Relaxed structures from a DFT study of interstitial H near the interface of amorphous HfO2 on amorphous InGaZn4O7

They can include metastable forms and reference structures, such as a clean host or a free molecule. Learned potentials proposed many of the starting structures, and made any amorphous part.

A periodic cell (Ga11HHf40In11O157Zn44, charge -1), relaxed in r2SCAN:
264
Lattice="11 0 0 0 11 0 0 0 26.5684" pbc="T T T"
O 4.467 8.569 0.074
O 0.036 6.951 0.405
O 3.013 6.413 0.575
H 7.734 0.789 0.66
In 1.585 2.448 0.835
O 9.849 9.291 0.863
Zn 7.262 7.071 1.023
O 6.823 9.012 1.019
Zn 0.072 10.788 1.014
O 1.879 9.954 1.164
O 6.136 5.495 1.288
Zn 2.864 8.331 1.339
Zn 5.495 1.722 1.38
O 1.352 4.419 1.428
O 5.07 10.89 1.525
O 10.993 1.54 2.022
Zn 4.416 6.019 1.973
Zn 10.261 7.574 2.033
O 8.201 0.909 2.162
In 8.326 9.816 2.247
Zn 3.214 10.959 2.177
O 2.727 1.835 2.471
O 5.477 3.088 2.637
Zn 6.935 4.284 2.628
O 8.452 7.197 2.597
Zn 5.463 9.148 2.588
Ga 9.341 2.204 2.733
O 8.863 3.964 2.664
O 4.131 7.805 2.825
Zn 1.444 5.147 3.178
O 3.439 5.404 3.576
O 0.081 6.538 3.565
Zn 1.022 1.839 3.721
In 3.758 3.235 3.778
O 6.889 9.814 3.842
O 10.04 9.275 3.904
O 3.926 10.547 4.002
In 8.944 5.723 4.076
O 1.701 3.541 4.404
Zn 5.686 0.264 4.456
O 9.962 1.884 4.518
O 7.008 4.904 4.539
O 2.076 8.393 4.503
Ga 3.508 7.038 4.607
Ga 0.269 8.034 4.679
Zn 10.144 10.988 4.833
O 1.242 0.314 5.104
O 5.003 2.075 5.081
Zn 8.062 8.92 5.103
Ga 2.676 10.02 5.186
Zn 6.383 3.377 5.484
O 4.99 7.424 5.64
O 8.192 7.152 5.692
O 10.019 5.004 5.789
Zn 1.023 4.732 5.87
Zn 6.429 6.144 6.05
Zn 9.557 3.105 6.07
O 2.382 6.135 6.193
O 8.859 10.383 6.207
O 5.97 10.859 6.442
O 0.025 7.954 6.5
Ga 1.17 1.414 6.641
O 7.763 2.448 6.722
Zn 5.292 8.983 6.746
Zn 4.653 1.343 6.823
O 0.46 3.07 6.901
O 5.343 4.549 6.864
O 3.238 9.466 6.889
Ga 7.646 0.556 6.985
In 9.447 6.567 7.326
O 2.823 1.126 7.405
Zn 3.677 5.318 7.463
Zn 1.956 7.695 7.506
Zn 10.324 9.577 7.47
O 0.012 0.417 7.682
O 7.657 5.506 7.997
O 6.337 8.351 8.316
In 6.586 3.674 8.42
O 5.211 2.053 8.543
Ga 2.632 10.478 8.474
Zn 0.642 3.921 8.703
O 10.722 5.623 8.724
O 1.318 9.168 8.746
O 7.675 0.315 8.788
O 3.424 6.947 8.821
O 9.397 8.4 8.769
O 2.607 4.173 8.863
Zn 3.293 2.385 9.227
Ga 0.21 0.975 9.439
Zn 4.63 8.367 9.414
Zn 5.722 0.554 9.644
In 6.742 6.475 9.591
O 4.161 10.257 9.597
O 2.016 0.799 9.837
O 10.675 2.654 9.821
In 7.702 9.366 9.791
O 5.322 4.934 10.034
Zn 8.238 1.394 10.45
O 7.352 3.157 10.441
In 3.268 5.546 10.426
In 10.928 8.97 10.358
O 10.094 10.919 10.396
Ga 10.287 5.945 10.457
O 6.044 8.031 10.833
O 8.437 6.161 10.888
O 6.89 0.008 11.121
O 4.052 2.12 11.061
O 0.552 7.131 11.09
Zn 5.553 3.394 11.353
In 3.322 0.012 11.535
O 8.932 8.905 11.518
Zn 8.412 4.305 11.636
O 10.409 4.589 11.732
Zn 10.761 2.663 11.771
O 1.581 9.81 11.926
O 2.269 4.632 12.074
O 3.722 6.894 12.126
Zn 2.084 7.973 12.17
Zn 9.387 10.669 12.25
O 9.08 1.636 12.309
Zn 2.721 2.711 12.384
Zn 8.304 7.406 12.539
Ga 5.18 7.973 12.53
O 4.699 9.753 12.602
O 1.01 1.845 12.975
Zn 0.583 5.483 13.048
Zn 6.367 10.804 12.958
O 5.146 4.032 13.176
O 6.542 7.063 13.416
O 3.709 0.953 13.484
O 8.188 4.142 13.577
Zn 3.497 5.168 13.585
Zn 1.045 10.891 13.681
O 6.543 1.639 13.807
O 1.394 7.154 13.783
Ga 8.268 2.308 13.871
O 9.548 6.704 13.885
O 10.209 10.009 13.879
Zn 6.481 5.119 13.963
Zn 10.753 8.159 14.314
O 7.155 9.616 14.301
O 2.951 3.242 14.378
O 10.945 4.304 14.631
Zn 4.082 10.284 14.61
Hf 4.8 2.263 14.67
O 4.516 8.248 14.771
O 2.178 9.759 14.89
Hf 1.137 2.72 14.967
O 9.321 1.561 15.188
Hf 9.284 5.279 15.315
O 3.118 5.784 15.429
Hf 2.586 7.739 15.417
Hf 8.746 10.353 15.368
Hf 6.512 7.871 15.517
O 0.974 0.896 15.621
O 7.266 5.919 15.602
O 4.771 0.721 16.034
O 5.11 3.79 16.041
O 8.473 8.369 16.11
O 8.204 3.786 16.237
O 0.649 7.979 16.156
O 7.542 0.492 16.543
O 10.243 10.025 16.626
O 1.86 3.329 16.793
Hf 1.309 10.291 16.851
O 5.394 6.584 17.015
O 5.892 9.123 17.018
Hf 3.409 4.652 17.098
O 9.819 6.041 17.104
Hf 8.747 2.091 17.22
O 2.9 8.789 17.2
Hf 6.617 4.744 17.366
Hf 10.098 8.047 17.448
Hf 5.856 0.091 17.659
O 10.275 3.527 18.045
O 1.978 0.689 18.082
Hf 4.484 7.949 18.174
O 10.176 1.046 18.286
O 7.262 2.887 18.336
O 2.991 6.24 18.31
Hf 0.939 2.3 18.477
O 4.907 4.294 18.494
O 0.334 9.399 18.638
O 7.705 5.844 18.742
O 8.76 8.68 18.91
O 7.519 0.308 19.006
O 4.738 9.895 18.972
O 5.106 1.495 19.199
O 2.34 3.794 19.193
Hf 9.599 5.125 19.155
O 0.291 6.826 19.28
Hf 9.383 10.617 19.561
O 5.649 7.434 19.813
Hf 1.859 5.67 20.049
Hf 4.209 3.224 20.054
Hf 7.242 2.004 20.31
Hf 7.679 7.675 20.264
O 8.686 3.647 20.373
Hf 1.096 8.788 20.353
O 0.678 1.972 20.481
O 2.768 7.565 20.623
O 2.426 10.315 20.606
Hf 4.385 10.981 20.567
O 10.984 4.659 20.692
O 9.018 1.141 20.839
O 9.005 6.404 20.924
O 10.905 10.347 21.041
O 5.918 3.432 21.079
O 3.374 1.675 21.206
O 3.573 4.957 21.179
O 8.376 9.527 21.283
O 6.197 0.529 21.431
Hf 10.089 2.754 21.514
Hf 4.706 7.388 21.647
Hf 1.609 0.732 21.869
O 4.756 9.451 21.887
O 0.011 7.975 22.006
O 6.739 7.978 22.139
O 1.433 5.9 22.273
Hf 10.236 5.897 22.457
O 7.827 2.531 22.648
O 5.75 5.89 22.597
Hf 6.66 10.021 22.68
Hf 9.956 9.857 22.85
O 10.829 1.121 22.933
O 1.665 3.118 22.854
Hf 6.515 4.085 22.945
O 1.594 9.723 23.05
Hf 2.889 4.55 23.071
O 10.289 3.936 23.161
O 8.276 5.466 23.428
O 3.628 7.377 23.354
Hf 1.593 7.69 23.413
O 4.606 3.443 23.571
O 8.326 10.854 23.575
O 8.915 8.211 23.72
O 2.379 0.942 23.826
Hf 7.15 7.085 24.062
O 5.779 0.623 24.251
O 0.002 6.685 24.374
Hf 7.76 1.547 24.524
Hf 0.496 2.421 24.493
O 6.189 8.934 24.516
O 2.518 5.641 24.744
Hf 4.07 1.829 24.79
O 10.773 9.68 24.779
O 7.137 3.569 24.944
Zn 9.115 4.154 24.864
O 9.52 2.089 25.105
Hf 1.865 10.379 25.093
O 5.651 6.107 25.206
O 2.145 8.345 25.273
Hf 3.948 7.12 25.42
O 2.354 2.951 25.505
Hf 9.914 8.036 25.597
O 10.944 4.091 25.672
O 3.737 10.992 25.743
O 8.203 7.02 25.88
O 0.808 0.888 26.03
Hf 5.632 10.151 26.13
Zn 5.873 4.383 26.237
Hf 1.189 5.503 26.314
O 7.214 0.63 26.38
O 4.934 2.672 26.368

A periodic cell (Ga11HHf40In11O157Zn44, charge -1), relaxed in r2SCAN:
264
Lattice="11 0 0 0 11 0 0 0 26.5684" pbc="T T T"
O 4.367 8.625 0.001
O 10.946 7.087 0.541
O 2.952 6.443 0.599
In 1.482 2.524 0.851
O 9.676 9.479 0.908
O 6.69 8.969 0.986
Zn 7.32 7.121 1.136
Zn 0.09 10.804 1.075
O 1.895 10.001 1.171
O 6.155 5.565 1.304
O 5.276 0.06 1.42
O 1.258 4.486 1.431
Zn 2.856 8.362 1.402
Zn 5.846 1.9 1.521
In 7.953 10.437 1.76
Zn 3.365 0.075 2.011
O 10.85 1.583 2.007
Zn 4.395 5.98 1.97
O 7.789 1.457 2.171
Zn 10.138 7.895 2.193
O 2.645 1.84 2.447
Zn 5.493 9.118 2.65
Ga 9.269 2.375 2.746
O 5.385 3.312 2.674
O 8.888 4.143 2.653
Zn 6.924 4.426 2.712
O 8.391 7.26 2.772
O 4.165 7.784 2.802
Zn 1.41 5.185 3.189
O 3.396 5.416 3.578
O 0.085 6.548 3.609
Zn 0.96 1.837 3.7
O 7.004 9.964 3.655
In 3.688 3.228 3.789
O 10.243 9.204 3.895
O 4.014 10.513 3.864
In 9.022 5.739 4.129
Zn 5.743 0.286 4.421
O 1.649 3.542 4.383
O 9.912 1.881 4.483
O 2.174 8.373 4.506
O 7.089 4.892 4.632
Ga 3.556 7.008 4.624
Zn 8.229 8.796 4.634
Ga 0.392 7.981 4.749
Zn 10.159 10.964 4.732
O 1.298 0.317 5.054
O 4.983 2.054 5.051
Ga 2.764 10.037 5.101
Zn 6.353 3.363 5.47
O 5.062 7.408 5.61
O 8.268 7.207 5.687
O 10.054 4.98 5.845
Zn 1.043 4.706 5.895
Zn 9.559 3.083 6.088
Zn 6.51 6.153 6.098
O 8.884 10.346 6.082
O 2.413 6.112 6.204
O 6 10.844 6.386
Ga 1.195 1.365 6.621
O 0.108 7.935 6.558
O 7.768 2.411 6.708
Zn 5.357 8.97 6.716
Zn 4.684 1.315 6.809
O 3.304 9.509 6.828
Ga 7.694 0.498 6.918
O 0.469 3.014 6.898
O 5.351 4.513 6.869
In 9.474 6.573 7.33
O 2.85 1.136 7.401
Zn 10.24 9.566 7.372
Zn 3.698 5.28 7.474
Zn 1.992 7.673 7.531
O 0.07 0.336 7.67
O 7.652 5.514 7.956
O 6.358 8.326 8.308
In 6.62 3.638 8.395
Ga 2.685 10.469 8.442
O 5.234 2.026 8.533
O 7.715 0.267 8.734
Zn 0.646 3.886 8.696
O 10.72 5.586 8.729
O 9.429 8.396 8.748
O 3.473 6.909 8.817
O 1.453 9.12 8.8
O 2.61 4.152 8.871
Zn 3.318 2.366 9.216
Ga 0.246 0.936 9.418
Zn 4.648 8.356 9.394
Zn 5.775 0.525 9.607
In 6.743 6.444 9.582
O 4.208 10.25 9.579
O 2.048 0.78 9.826
O 10.679 2.607 9.807
In 7.725 9.336 9.774
O 5.341 4.902 10.042
In 10.965 8.95 10.305
Zn 8.292 1.362 10.406
O 7.38 3.12 10.418
In 3.289 5.52 10.431
O 10.122 10.893 10.384
Ga 10.302 5.919 10.461
O 6.061 8.007 10.822
O 8.446 6.128 10.875
O 4.064 2.106 11.062
O 0.563 7.115 11.079
O 6.934 10.988 11.095
Zn 5.577 3.359 11.344
O 8.956 8.875 11.499
In 3.348 10.995 11.515
Zn 8.429 4.269 11.619
O 10.426 4.556 11.728
Zn 10.78 2.627 11.76
O 1.608 9.802 11.931
O 2.284 4.612 12.083
O 3.732 6.878 12.129
Zn 2.09 7.957 12.155
Zn 9.411 10.633 12.237
O 9.1 1.605 12.3
Zn 2.736 2.688 12.387
Zn 8.313 7.384 12.517
Ga 5.194 7.958 12.509
O 4.724 9.739 12.592
Zn 6.397 10.784 12.934
O 1.023 1.825 12.985
Zn 0.601 5.454 13.045
O 5.16 4.007 13.175
O 6.552 7.056 13.41
O 3.727 0.936 13.486
O 8.198 4.115 13.565
Zn 3.512 5.145 13.591
Zn 1.059 10.87 13.668
O 6.554 1.613 13.8
O 1.397 7.139 13.771
Ga 8.279 2.277 13.851
Zn 6.493 5.109 13.938
O 9.55 6.681 13.87
O 10.217 9.992 13.886
Zn 10.751 8.136 14.303
O 7.16 9.608 14.31
O 2.965 3.223 14.386
O 10.955 4.283 14.634
Zn 4.094 10.27 14.599
Hf 4.814 2.243 14.669
O 4.522 8.242 14.778
O 2.183 9.757 14.893
Hf 1.151 2.702 14.974
O 9.313 1.539 15.189
Hf 9.28 5.255 15.292
O 3.119 5.771 15.435
Hf 2.589 7.728 15.398
Hf 8.757 10.331 15.38
Hf 6.52 7.86 15.513
O 0.967 0.889 15.649
O 7.259 5.901 15.59
O 4.786 0.71 16.044
O 5.113 3.777 16.051
O 0.652 7.96 16.144
O 8.481 8.345 16.106
O 8.197 3.772 16.233
O 7.56 0.459 16.58
O 10.248 10 16.653
O 1.873 3.307 16.805
Hf 1.31 10.266 16.852
O 5.391 6.562 17.016
O 5.901 9.102 17.036
Hf 3.407 4.644 17.107
O 9.803 6.01 17.083
Hf 8.754 2.081 17.213
O 2.9 8.766 17.189
Hf 6.606 4.722 17.349
Hf 10.114 8.007 17.453
Hf 5.855 0.071 17.672
O 10.281 3.503 18.038
O 1.974 0.651 18.11
Hf 4.479 7.937 18.165
O 10.163 1.025 18.303
O 7.26 2.862 18.332
O 2.981 6.226 18.332
Hf 0.94 2.27 18.482
O 4.904 4.281 18.504
O 0.369 9.339 18.649
O 7.702 5.846 18.744
O 8.762 8.651 18.9
O 7.484 0.272 19.049
O 4.714 9.888 18.984
Hf 9.611 5.107 19.14
O 5.109 1.49 19.23
O 2.327 3.782 19.204
O 0.236 6.744 19.237
Hf 9.356 10.597 19.567
O 5.602 7.387 19.814
Hf 4.191 3.224 20.068
Hf 1.831 5.657 20.055
Hf 7.658 7.594 20.203
Hf 7.227 2 20.317
O 8.679 3.629 20.364
Hf 1.095 8.817 20.392
O 0.672 1.965 20.491
Hf 4.39 10.98 20.589
O 10.972 4.636 20.705
O 2.721 7.544 20.659
O 2.432 10.307 20.697
O 9 1.133 20.845
O 8.995 6.365 20.917
O 10.883 10.353 21.044
O 5.902 3.439 21.096
O 3.367 1.678 21.213
O 3.527 4.934 21.217
O 8.369 9.483 21.259
O 6.187 0.524 21.486
Hf 10.079 2.748 21.512
Hf 4.678 7.367 21.658
Hf 1.609 0.765 21.915
O 4.8 9.412 21.86
O 10.974 7.955 22.015
O 6.758 7.877 22.097
O 1.385 5.882 22.311
Hf 10.199 5.884 22.458
O 7.8 2.544 22.64
Hf 6.749 9.918 22.579
O 5.659 5.88 22.668
O 1.626 3.086 22.867
Hf 9.991 9.864 22.884
O 10.813 1.132 22.961
Hf 6.455 4.097 22.966
Hf 2.837 4.532 23.111
O 1.431 9.73 23.099
O 10.251 3.937 23.17
O 8.24 5.492 23.439
O 3.583 7.43 23.373
Hf 1.548 7.675 23.437
O 8.319 10.895 23.488
O 4.564 3.448 23.621
O 2.409 0.913 23.846
O 8.87 8.268 23.759
Hf 7.121 7.097 24.106
O 10.941 6.717 24.44
O 6.181 8.97 24.434
O 5.769 0.752 24.484
Hf 7.737 1.571 24.45
Hf 0.447 2.45 24.521
O 2.431 5.672 24.76
Hf 4.052 1.894 24.944
O 7.115 3.583 24.946
Zn 9.085 4.181 24.887
O 10.672 9.762 24.872
O 9.476 2.128 25.123
Hf 1.816 10.405 25.137
O 5.61 6.147 25.246
O 2.045 8.351 25.295
Hf 3.881 7.113 25.431
O 2.325 2.978 25.529
O 10.92 4.148 25.688
Hf 9.87 8.075 25.652
O 3.666 0.042 25.829
O 8.166 7.054 25.921
H 8.389 10.564 25.864
O 0.773 0.932 26.053
Hf 5.567 10.148 26.076
O 7.636 0.095 26.165
Zn 5.898 4.434 26.282
Hf 1.084 5.637 26.365
O 5.004 2.714 26.484

A periodic cell (Ga11HHf40In11O157Zn44, charge +1), relaxed in HSE06:
264
Lattice="11 0 0 0 11 0 0 0 26.5684" pbc="T T T"
O 4.385 8.627 0.149
O 10.948 7.107 0.541
O 2.94 6.489 0.668
In 1.438 2.496 0.867
O 6.775 8.944 0.899
O 9.72 9.487 0.871
Zn 7.352 7.08 1.107
Zn 0.188 10.738 1.13
O 6.172 5.534 1.31
Zn 5.916 1.787 1.425
O 1.274 4.464 1.466
Zn 2.872 8.36 1.486
O 1.896 9.969 1.493
O 5.174 10.973 1.495
In 7.981 10.48 1.573
O 10.845 1.557 2.026
Zn 4.428 6.013 1.979
Zn 3.344 0.079 2.177
Zn 10.171 7.888 2.187
O 7.821 1.414 2.259
O 2.612 1.864 2.48
Zn 5.546 9.13 2.501
O 5.375 3.232 2.553
O 8.884 4.102 2.696
Zn 6.902 4.358 2.711
Ga 9.288 2.343 2.789
O 8.431 7.226 2.78
O 4.245 7.795 2.886
Zn 1.476 5.168 3.213
O 3.456 5.414 3.614
O 7.054 9.944 3.563
Zn 0.981 1.847 3.736
In 3.737 3.209 3.738
O 0.115 6.501 3.654
O 10.269 9.166 3.91
O 3.994 10.574 4.015
In 9.039 5.69 4.131
Zn 5.791 0.215 4.402
O 1.729 3.531 4.435
Zn 8.224 8.667 4.432
O 9.962 1.868 4.511
O 7.084 4.875 4.624
Ga 3.622 7.036 4.618
O 2.193 8.347 4.582
Zn 10.152 10.929 4.742
Ga 0.406 7.944 4.773
O 5.028 2.077 5.029
O 1.281 0.301 5.101
Ga 2.742 10.025 5.174
Zn 6.373 3.365 5.513
O 8.286 7.183 5.667
O 5.056 7.387 5.709
Zn 1.054 4.684 5.919
O 10.051 4.957 5.861
Zn 9.576 3.061 6.113
Zn 6.528 6.144 6.093
O 8.901 10.405 6.116
O 2.392 6.089 6.266
O 6.02 10.854 6.384
O 0.087 7.928 6.573
Ga 1.196 1.346 6.657
O 7.779 2.421 6.74
Zn 4.683 1.317 6.769
Zn 5.366 8.985 6.761
Ga 7.695 0.51 6.948
O 0.476 2.992 6.928
O 5.363 4.512 6.899
O 3.303 9.501 6.885
In 9.466 6.567 7.326
O 2.863 1.127 7.403
Zn 10.197 9.563 7.371
Zn 3.713 5.305 7.499
Zn 1.995 7.661 7.556
O 0.115 0.298 7.714
O 7.633 5.534 7.991
In 6.582 3.671 8.436
O 6.349 8.349 8.366
O 5.248 2.03 8.504
Ga 2.672 10.461 8.473
Zn 0.647 3.891 8.727
O 10.678 5.573 8.736
O 9.398 8.389 8.749
O 7.706 0.267 8.755
O 1.464 9.094 8.837
O 2.615 4.154 8.903
O 3.494 6.9 8.859
Zn 3.328 2.361 9.213
Ga 0.255 0.923 9.449
Zn 4.638 8.359 9.471
Zn 5.749 0.539 9.612
In 6.747 6.468 9.614
O 4.199 10.255 9.6
O 2.056 0.778 9.829
O 10.701 2.593 9.82
In 7.712 9.35 9.799
O 5.356 4.91 10.034
In 10.938 8.941 10.285
Zn 8.258 1.365 10.433
O 7.369 3.135 10.408
O 10.128 10.872 10.387
In 3.307 5.516 10.454
Ga 10.277 5.929 10.466
O 8.43 6.126 10.883
O 6.065 7.994 10.862
O 4.075 2.098 11.045
O 0.519 7.135 11.072
O 6.911 10.988 11.09
Zn 5.57 3.36 11.363
O 8.931 8.871 11.487
In 3.333 10.993 11.531
Zn 8.425 4.279 11.641
O 10.423 4.566 11.72
Zn 10.771 2.638 11.776
O 1.602 9.825 11.939
O 2.304 4.613 12.081
O 3.705 6.924 12.066
Zn 2.052 7.972 12.164
Zn 9.42 10.625 12.232
O 9.084 1.61 12.289
Zn 2.753 2.684 12.407
Zn 8.293 7.394 12.546
Ga 5.163 7.959 12.562
O 4.706 9.746 12.587
Zn 6.367 10.791 12.935
O 1.024 1.855 12.988
Zn 0.557 5.463 13.075
O 5.146 4.021 13.169
O 6.529 7.04 13.427
O 3.724 0.955 13.457
O 8.181 4.113 13.57
Zn 3.489 5.128 13.614
Zn 1.042 10.883 13.692
O 6.542 1.623 13.779
O 1.382 7.141 13.775
Ga 8.267 2.282 13.851
O 9.539 6.676 13.891
O 10.196 9.993 13.878
Zn 6.487 5.095 13.983
Zn 10.736 8.14 14.322
O 7.154 9.601 14.287
O 2.961 3.217 14.419
Zn 4.064 10.275 14.605
Hf 4.811 2.244 14.674
O 10.932 4.288 14.651
O 4.499 8.223 14.737
O 2.171 9.75 14.906
Hf 1.139 2.712 14.99
O 9.288 1.541 15.184
Hf 9.277 5.276 15.353
O 3.103 5.778 15.429
Hf 2.56 7.733 15.418
Hf 8.728 10.347 15.366
Hf 6.492 7.858 15.519
O 0.961 0.885 15.616
O 7.262 5.911 15.62
O 4.765 0.705 16.022
O 5.121 3.787 16.032
O 8.457 8.365 16.11
O 0.625 7.966 16.157
O 8.198 3.785 16.254
O 7.527 0.475 16.552
O 10.228 10.022 16.622
O 1.83 3.332 16.827
Hf 1.288 10.291 16.864
O 5.37 6.565 17.021
O 5.858 9.105 17.008
Hf 3.395 4.641 17.093
O 9.807 6.041 17.149
Hf 8.727 2.077 17.218
O 2.877 8.769 17.199
Hf 6.588 4.723 17.371
Hf 10.063 8.058 17.442
Hf 5.838 0.067 17.657
O 1.928 0.7 18.09
O 10.244 3.515 18.079
Hf 4.452 7.929 18.18
O 10.139 1.043 18.307
O 7.241 2.861 18.333
O 2.965 6.208 18.304
Hf 0.907 2.31 18.518
O 4.874 4.247 18.492
O 0.287 9.404 18.65
O 7.67 5.825 18.77
O 8.735 8.664 18.921
O 7.486 0.274 19.008
O 4.723 9.878 18.966
O 5.088 1.486 19.224
Hf 9.541 5.089 19.196
O 2.308 3.778 19.257
O 0.323 6.865 19.38
Hf 9.356 10.602 19.557
O 5.624 7.415 19.819
Hf 4.178 3.222 20.085
Hf 1.867 5.675 20.073
Hf 7.188 1.964 20.294
Hf 7.651 7.644 20.26
O 8.619 3.629 20.4
Hf 1.047 8.741 20.353
O 0.616 1.988 20.53
O 2.771 7.585 20.576
O 2.385 10.282 20.556
Hf 4.345 10.958 20.554
O 10.93 4.654 20.749
O 8.966 1.107 20.848
O 9.006 6.399 20.916
O 5.894 3.396 21.116
O 3.615 5.05 21.148
O 10.864 10.328 21.067
O 3.313 1.644 21.186
O 8.331 9.494 21.297
O 6.156 0.487 21.425
Hf 9.99 2.711 21.568
Hf 4.675 7.383 21.635
Hf 1.566 0.675 21.814
O 4.71 9.425 21.891
O 6.704 7.925 22.138
O 10.933 7.995 22.085
O 1.421 5.978 22.292
Hf 10.262 5.877 22.418
O 7.856 2.507 22.701
O 5.663 5.858 22.671
Hf 6.611 9.982 22.671
Hf 9.846 9.845 22.843
Hf 6.583 4.085 22.935
O 10.868 1.221 22.953
O 1.882 3.418 23.041
O 1.654 9.746 23.019
Hf 3.139 4.843 23.142
O 10.314 3.908 23.224
O 3.536 7.222 23.343
O 8.267 5.501 23.381
Hf 1.511 7.728 23.472
O 8.259 10.9 23.545
O 4.689 3.502 23.66
O 2.314 1.055 23.783
O 8.785 8.299 23.814
Hf 7.088 7.069 24.105
O 5.725 0.605 24.213
Hf 0.679 2.572 24.394
O 10.948 6.718 24.473
O 6.032 8.879 24.482
Hf 7.588 1.481 24.607
O 10.78 9.647 24.718
Hf 4.044 1.914 24.848
Zn 9.161 4.23 24.897
O 2.465 5.683 24.892
O 7.28 3.595 24.966
Hf 1.819 10.458 24.995
O 9.524 1.967 25.196
O 5.574 6.122 25.262
O 2.164 8.441 25.267
Hf 3.889 7.181 25.492
Hf 9.836 8.089 25.645
O 3.662 0.035 25.713
O 2.428 2.896 25.658
O 10.977 4.08 25.73
H 9.948 1.397 25.85
O 8.199 6.941 25.896
O 0.755 0.892 26.053
Hf 5.55 10.169 26.066
Zn 5.951 4.402 26.25
O 7.304 0.337 26.281
O 5.217 2.565 26.31
Hf 1.092 5.632 26.414
